Relaxed surfaces of PdIrFe2 (R-3m)

Miller indices refer to the conventional cell with roughly a = 2.7 Å, c = 25.5 Å. A slab's termination, or an adsorbate's site, needn't be the most stable one. Unless it was free, the lattice is the bulk crystal's, which may come from another functional.

A (0001) slab (4 Fe, 2 Ir and 2 Pd atoms), relaxed in r2SCAN with the first 4 atoms held:
8
Lattice="2.7 0 0 -1.35 2.3383 0 0 0 29.2791" pbc="T T F"
Fe 1.35 0.779 11.391
Pd 0 0 13.557
Fe 0 1.559 15.723
Ir 1.35 0.779 17.838
Fe 0 0 7.168
Ir 0 1.559 9.275
Fe 0 0 19.97
Pd 0 1.559 22.06

A (10-14) slab (20 Fe, 10 Ir and 10 Pd atoms), relaxed in r2SCAN:
40
Lattice="2.7 0 0 0 18.225 0 0 0 23.126" pbc="T T F"
Pd 1.35 0.71 7.122
Pd 1.35 9.822 7.122
Fe 0 3.104 7.232
Fe 0 7.541 7.205
Fe 0 12.216 7.232
Fe 0 16.654 7.205
Ir 1.35 5.319 7.269
Ir 1.35 14.432 7.269
Pd 0 1.548 9.337
Fe 1.35 3.844 9.343
Fe 1.35 8.365 9.3
Pd 0 10.66 9.337
Fe 1.35 12.957 9.343
Fe 1.35 17.477 9.3
Ir 0 6.108 9.398
Ir 0 15.221 9.398
Fe 0 0.095 11.532
Fe 0 9.207 11.532
Pd 1.35 2.4 11.563
Fe 0 4.705 11.594
Ir 1.35 6.956 11.563
Pd 1.35 11.513 11.563
Fe 0 13.818 11.594
Ir 1.35 16.069 11.563
Ir 0 7.804 13.728
Ir 0 16.917 13.728
Fe 1.35 0.956 13.783
Pd 0 3.252 13.789
Fe 1.35 5.548 13.826
Fe 1.35 10.069 13.783
Pd 0 12.365 13.789
Fe 1.35 14.66 13.826
Fe 0 1.696 15.894
Fe 0 6.372 15.921
Ir 1.35 8.593 15.857
Fe 0 10.809 15.894
Fe 0 15.484 15.921
Ir 1.35 17.706 15.857
Pd 1.35 4.09 16.004
Pd 1.35 13.203 16.004

A (10-11) slab (20 Fe, 10 Ir and 10 Pd atoms), relaxed in r2SCAN:
40
Lattice="2.7 0 0 0 17.1959 0 0 0 25.9633" pbc="T T F"
Pd 1.35 8.688 7.166
Fe 1.35 2.279 7.946
Fe 0 10.792 7.906
Ir 0 4.42 8.409
Ir 1.35 12.921 8.431
Fe 1.35 6.566 8.842
Fe 0 15.084 8.904
Pd 1.35 0.099 9.252
Pd 0 8.728 9.543
Fe 0 2.409 10.017
Fe 1.35 10.971 10.115
Ir 1.35 4.625 10.66
Ir 0 13.161 10.682
Fe 0 6.784 11.245
Fe 1.35 15.364 11.154
Pd 0 0.392 11.671
Pd 1.35 9.003 11.911
Fe 1.35 2.645 12.353
Fe 0 11.232 12.461
Ir 0 4.829 12.982
Ir 1.35 13.427 12.982
Fe 0 15.621 13.502
Fe 1.35 7.013 13.61
Pd 1.35 0.655 14.053
Pd 0 9.266 14.292
Fe 0 2.874 14.719
Fe 1.35 11.49 14.809
Ir 1.35 5.033 15.304
Ir 0 13.693 15.282
Fe 1.35 15.882 15.849
Fe 0 7.249 15.947
Pd 0 0.929 16.421
Pd 1.35 9.559 16.711
Fe 1.35 3.092 17.121
Fe 0 11.769 17.059
Ir 1.35 13.932 17.532
Ir 0 5.237 17.554
Fe 1.35 7.378 18.018
Fe 0 16.061 18.058
Pd 1.35 0.969 18.798

A (1 0 -1 10) slab (24 Fe, 12 Ir and 12 Pd atoms), relaxed in r2SCAN:
48
Lattice="2.7 0 0 0 23.1575 0 0 0 24.6609" pbc="T T F"
Fe 0 8.761 7.356
Fe 0 20.339 7.356
Pd 0 0.708 8.078
Pd 0 12.287 8.078
Ir 1.35 6.747 8.186
Ir 1.35 18.325 8.186
Fe 0 4.704 8.832
Fe 1.35 10.295 8.819
Fe 0 16.283 8.832
Fe 1.35 21.874 8.819
Pd 1.35 2.598 9.558
Pd 1.35 14.177 9.558
Ir 0 8.317 9.861
Ir 0 19.896 9.861
Fe 0 0.477 10.603
Fe 0 12.056 10.603
Fe 1.35 6.267 10.703
Fe 1.35 17.846 10.703
Pd 0 4.124 11.411
Pd 0 15.703 11.411
Ir 1.35 9.967 11.471
Ir 1.35 21.546 11.471
Fe 1.35 1.977 12.203
Fe 1.35 13.556 12.203
Fe 0 7.92 12.457
Fe 0 19.499 12.457
Pd 1.35 5.773 13.249
Ir 0 11.508 13.19
Pd 1.35 17.352 13.249
Ir 0 23.087 13.19
Fe 0 3.63 13.958
Fe 0 15.209 13.958
Fe 1.35 9.42 14.058
Fe 1.35 20.999 14.058
Ir 1.35 1.58 14.8
Ir 1.35 13.159 14.8
Pd 0 7.299 15.103
Pd 0 18.877 15.103
Fe 1.35 5.193 15.829
Fe 0 11.181 15.842
Fe 1.35 16.772 15.829
Fe 0 22.76 15.842
Ir 0 3.15 16.475
Ir 0 14.729 16.475
Pd 1.35 9.189 16.583
Pd 1.35 20.767 16.583
Fe 1.35 1.136 17.305
Fe 1.35 12.715 17.305
